Relaxed structures: Pm-3m Ca3PN(110) on P42/mnm SnO2(100)

1 cell of Ca3PN(110) on 2 of SnO2(100), with [001] along [010]; the film is strained by +1.2% and −3.5% in the plane and +1.1% along its normal. The learned potential PET-MAD placed the film on the substrate, for up to three pairs of terminations. DFT then relaxed up to 6 Å on each side of the interface, with the rest of the substrate held and the rest of the film rigid, and the same atoms of each slab alone.

The interface (21 Ca, 7 N, 32 O, 7 P and 16 Sn atoms), relaxed in r2SCAN+rVV10:
83
Lattice="0 4.7519 0 -6.4097 0 0 0 0 56" pbc="T T F"
O -3.206 1.725 6.574
O -0.001 1.725 6.574
Sn -4.808 2.321 7.608
Sn -1.603 2.321 7.608
O -3.205 3.425 8.467
O 0 3.425 8.467
O -4.809 0.973 9.125
O -1.604 0.973 9.125
Sn -3.206 0.005 10.01
Sn -0.001 0.005 10.01
O -4.809 3.822 10.918
O -1.604 3.822 10.918
O -3.205 1.451 11.469
O 0 1.451 11.469
Sn -4.807 2.376 12.382
Sn -1.602 2.376 12.382
O -3.205 3.3 13.305
O 0 3.3 13.305
O -4.807 0.923 13.834
O -1.602 0.923 13.834
Sn -3.205 0 14.758
Sn 0 0 14.758
O -4.807 3.828 15.681
O -1.602 3.828 15.681
O -3.205 1.452 16.21
O 0 1.452 16.21
Sn -4.807 2.376 17.134
Sn -1.602 2.376 17.134
O -3.205 3.3 18.057
O 0 3.3 18.057
O -4.807 0.923 18.586
O -1.602 0.923 18.586
Sn -3.205 0 19.51
Sn 0 0 19.51
O -4.803 3.831 20.447
O -1.607 3.83 20.441
O -6.403 1.417 21.017
O -3.212 1.434 21.002
Sn -4.799 2.382 21.892
Sn -1.612 2.381 21.877
O -3.204 3.347 22.847
O -0.003 3.341 22.77
O -1.615 1.052 23.436
O -4.802 1.107 23.534
Sn -0.01 4.736 24.194
Sn -3.188 4.702 24.361
O -4.902 4.05 25.386
O -1.516 4.128 25.403
Ca -4.625 2.223 26.884
Ca -0.673 4.424 27.605
N -0.17 2.056 28.054
P -3.566 4.49 28.553
Ca -2.031 2.076 29.572
Ca -5.286 2.024 29.983
N -3.441 2.074 31.524
Ca -3.394 4.447 31.501
P -0.217 4.447 31.762
Ca -5.023 2.075 33.203
Ca -1.818 2.075 33.203
N -0.216 2.075 34.882
P -3.421 4.451 34.882
Ca -0.216 4.451 34.882
Ca -5.023 2.075 36.561
Ca -1.818 2.075 36.561
N -3.421 2.075 38.24
Ca -3.421 4.451 38.24
P -0.216 4.451 38.24
Ca -5.023 2.075 39.919
Ca -1.818 2.075 39.919
N -0.216 2.075 41.597
P -3.421 4.451 41.597
Ca -0.216 4.451 41.597
Ca -5.023 2.075 43.276
Ca -1.818 2.075 43.276
Ca -3.385 4.451 44.949
P -0.251 4.455 44.851
N -3.435 2.076 44.956
Ca -5.315 2.072 46.347
Ca -2.045 2.075 46.853
P -3.554 4.456 48.036
N -0.096 2.075 48.339
Ca -0.439 4.452 48.384
Ca -4.556 2.079 49.401

The strained slab of Pm-3m Ca3PN(110) alone (21 Ca, 7 N and 7 P atoms), relaxed in r2SCAN+rVV10:
35
Lattice="0 4.7519 0 -6.4097 0 0 0 0 35.84" pbc="T T F"
Ca -4.521 2.086 6.756
N -0.07 2.085 7.806
Ca -0.412 4.461 7.796
P -3.543 4.462 8.089
Ca -2.046 2.085 9.295
Ca -5.309 2.083 9.807
N -3.429 2.084 11.182
Ca -3.375 4.46 11.204
P -0.247 4.46 11.268
Ca -5.013 2.083 12.886
Ca -1.808 2.083 12.886
N -0.206 2.083 14.565
P -3.411 4.459 14.565
Ca -0.206 4.459 14.565
Ca -5.013 2.083 16.243
Ca -1.808 2.083 16.243
N -3.411 2.083 17.922
Ca -3.411 4.459 17.922
P -0.206 4.459 17.922
Ca -5.013 2.083 19.601
Ca -1.808 2.083 19.601
N -0.206 2.083 21.28
P -3.411 4.459 21.28
Ca -0.206 4.459 21.28
Ca -5.013 2.083 22.959
Ca -1.808 2.083 22.959
P -0.24 4.464 24.533
N -3.425 2.084 24.638
Ca -3.375 4.459 24.631
Ca -5.305 2.08 26.029
Ca -2.035 2.084 26.536
P -3.544 4.465 27.718
N -0.085 2.083 28.021
Ca -0.429 4.461 28.066
Ca -4.546 2.088 29.084
